Relaxed structures: Zn0.1875Cd0.8125Se/Hg0.1875Zn0.0625Cd0.3125Mg0.4375S0.75Se0.25 on InP(001)

Each layer is strained to the substrate's lattice, and an alloy is one quasirandom cell.

Bulk Hg0.1875Zn0.0625Cd0.3125Mg0.4375S0.75Se0.25, strained in its (001) plane (5 Cd, 3 Hg, 7 Mg, 12 S, 4 Se and 1 Zn atoms), relaxed in r2SCAN+rVV10:
32
Lattice="8.3226 0 0 0 8.3226 0 0 0 11.3844" pbc="T T T"
Cd 0.006 4.152 0.744
Hg 0.021 0.029 0.765
Mg 4.164 0.064 0.791
Cd 4.138 4.056 0.764
S 6.186 0.105 2.138
S 2.161 0.037 2.198
S 6.247 4.052 2.202
S 2.059 4.113 2.265
Mg 2.081 6.26 3.452
Hg 6.217 6.264 3.534
Mg 2.08 2.043 3.623
Mg 6.242 2.042 3.622
S 8.321 1.945 4.945
S 4.169 2.075 4.957
Se 0.075 6.368 5.034
Se 4.058 6.273 5.061
Zn 0.026 0.098 6.405
Mg 4.159 0.111 6.429
Mg 4.218 4.086 6.354
Cd 8.309 4.075 6.354
S 6.328 0.074 7.643
S 2.013 0.101 7.712
Se 2.148 4.062 7.844
S 6.201 4.119 7.763
Hg 6.272 6.3 9.119
Cd 2.021 6.328 9.164
Mg 2.07 1.971 9.293
Cd 6.235 2.059 9.257
S 0.042 2.098 10.631
S 4.106 1.977 10.665
S 8.315 6.247 10.688
Se 4.151 6.287 10.733

A superlattice of the two layers (27 Cd, 5 Hg, 11 Mg, 18 S, 30 Se and 5 Zn atoms), relaxed in r2SCAN:
96
Lattice="8.3226 0 0 0 8.3226 0 0 0 35.7567" pbc="T T T"
Cd 0.014 4.102 0.724
Zn 0.017 0.095 0.751
Cd 4.159 0.082 0.832
Cd 4.154 4.077 0.817
Se 6.387 0.033 2.243
Se 1.944 0.042 2.271
Se 6.279 4.148 2.349
Se 2.047 4.139 2.379
Cd 6.333 2.057 3.935
Cd 1.995 6.282 3.892
Cd 6.328 6.281 3.882
Cd 1.989 2.056 3.967
Se 4.169 2.077 5.418
Se 4.164 6.256 5.376
Se 8.318 6.247 5.63
Se 8.311 2.083 5.678
Cd 4.159 4.179 6.994
Zn 8.314 4.18 7.002
Cd 4.159 8.314 6.997
Zn 8.315 8.311 6.993
Se 1.961 8.32 8.44
Se 6.352 8.319 8.446
Se 1.957 4.165 8.463
Se 6.356 4.166 8.469
Cd 1.996 2.066 10.064
Cd 6.321 2.067 10.066
Cd 1.998 6.256 10.067
Cd 6.318 6.256 10.069
Se 4.158 2.079 11.562
Se 4.158 6.241 11.559
Se 8.32 1.966 11.787
Se 8.319 6.341 11.779
Cd 4.165 4.162 13.161
Cd 4.162 8.319 13.173
Zn 8.316 8.307 13.242
Cd 8.319 4.157 13.252
Se 1.988 8.298 14.676
Se 6.329 8.303 14.687
Se 2.114 4.173 14.798
Se 6.209 4.167 14.81
Cd 2.092 2.038 16.312
Cd 6.233 2.036 16.339
Cd 2.095 6.273 16.375
Cd 6.229 6.274 16.381
Se 4.151 1.997 17.943
Se 0.013 2.11 17.907
Se 0.004 6.224 17.969
Se 4.159 6.284 18.011
Hg 0.031 0.032 19.546
Mg 4.156 0.008 19.519
Cd 4.15 4.113 19.514
Cd 0.006 4.141 19.577
S 6.168 0.095 20.891
S 2.182 0.028 20.964
S 2.087 4.122 21.043
S 6.232 4.058 20.996
Mg 2.088 6.263 22.229
Hg 6.21 6.278 22.317
Mg 2.104 2.044 22.373
Mg 6.238 2.029 22.377
S 0.008 1.942 23.675
S 4.173 2.062 23.718
Se 4.052 6.259 23.837
Se 0.079 6.369 23.79
Zn 0.027 0.106 25.147
Mg 4.213 4.068 25.11
Cd 8.31 4.067 25.089
Mg 4.146 0.099 25.178
S 6.32 0.067 26.373
S 2.011 0.109 26.458
S 6.201 4.114 26.497
Se 2.145 4.066 26.586
Cd 2.027 6.335 27.904
Hg 6.264 6.295 27.851
Mg 2.07 1.982 28.027
Cd 6.229 2.05 27.982
S 0.04 2.089 29.345
S 4.102 1.983 29.391
S 8.312 6.247 29.414
Se 4.154 6.297 29.478
Cd 0.009 4.142 30.834
Hg 0.017 0.029 30.872
Mg 4.169 0.084 30.904
Cd 4.135 4.057 30.88
S 2.159 0.047 32.302
S 6.19 0.125 32.253
S 6.257 4.034 32.295
S 2.048 4.113 32.365
Mg 2.064 6.263 33.533
Hg 6.239 6.252 33.596
Mg 2.067 2.052 33.721
Mg 6.265 2.056 33.745
S 4.161 2.078 35.009
S 0.01 1.964 35.083
Se 4.064 6.241 35.091
Se 0.077 6.374 35.128
